Relaxed structures from a DFT study of these cases:
- solid Zn(tmeda)Cl2; molecular crystal, 4 formula units per primitive cell
- gaseous Zn(tmeda)Cl2; 4 formula units per primitive cell

They can include metastable forms, forms that only their symmetry keeps from distorting, and reference structures, such as a clean host or a free molecule. Many lattices were held, and may come from another functional.

The crystal (ZnC6H16N2Cl2), relaxed in rev-vdW-DF2 with the lattice free:
{"group": "P2_1/c", "cell": {"a": 7.477, "b": 13.137, "c": 11.226, "beta": 101.88}, "sites": [["C", "4e", 0.0794, 0.7049, 0.676], ["C", "4e", 0.101, 0.238, 0.3395], ["C", "4e", 0.1357, 0.6535, 0.8898], ["C", "4e", 0.2194, 0.5409, 0.7404], ["C", "4e", 0.2761, 0.169, 0.0144], ["C", "4e", 0.4307, 0.2415, 0.8658], ["Cl", "4e", 0.209, 0.5777, 0.3948], ["Cl", "4e", 0.2993, 0.0546, 0.6093], ["H", "4e", 0.0395, 0.7123, 0.9065], ["H", "4e", 0.098, 0.6736, 0.5883], ["H", "4e", 0.1035, 0.1737, 0.4036], ["H", "4e", 0.1167, 0.2059, 0.2515], ["H", "4e", 0.1316, 0.589, 0.9515], ["H", "4e", 0.1511, 0.1316, 0.0294], ["H", "4e", 0.1811, 0.5134, 0.6462], ["H", "4e", 0.1931, 0.7417, 0.2095], ["H", "4e", 0.2196, 0.0227, 0.304], ["H", "4e", 0.275, 0.686, 0.9074], ["H", "4e", 0.2993, 0.2402, 0.0679], ["H", "4e", 0.3585, 0.5734, 0.7572], ["H", "4e", 0.3921, 0.117, 0.0434], ["H", "4e", 0.4252, 0.2467, 0.2681], ["H", "4e", 0.4517, 0.1844, 0.4135], ["H", "4e", 0.4542, 0.6909, 0.597], ["N", "4e", 0.085, 0.618, 0.762], ["N", "4e", 0.2592, 0.193, 0.8833], ["Zn", "4e", 0.1845, 0.0607, 0.7769]]}

A free molecule (6 C, 2 Cl, 16 H, 2 N and 1 Zn atoms), relaxed in rev-vdW-DF2:
27
pbc="F F F"
H -0.379 2.038 2.493
H -0.816 2.918 0.983
H 0.752 2.114 1.091
H -2.812 -0.103 0.714
H -2.46 0.695 2.298
H -2.842 1.671 0.84
H 0.171 -2.189 -2.308
H -0.567 -2.323 -0.71
H 1.129 -2.887 -0.951
H 2.915 -1.208 -1.364
H 2.434 0.53 -1.49
H 1.918 -0.626 -2.739
H -0.882 -1.254 1.127
H -0.01 -0.342 2.381
H 1.759 0.262 0.677
H 1.631 -1.492 0.95
Cl -2.399 -0.307 -2.148
Cl 0.41 2.556 -1.939
C -0.301 2.039 1.389
C -2.341 0.762 1.2
C 0.377 -2.125 -1.232
C 2.114 -0.505 -1.665
C -0.209 -0.399 1.293
C 1.1 -0.609 0.54
N -0.913 0.818 0.828
N 0.871 -0.77 -0.914
Zn -0.652 0.738 -1.341
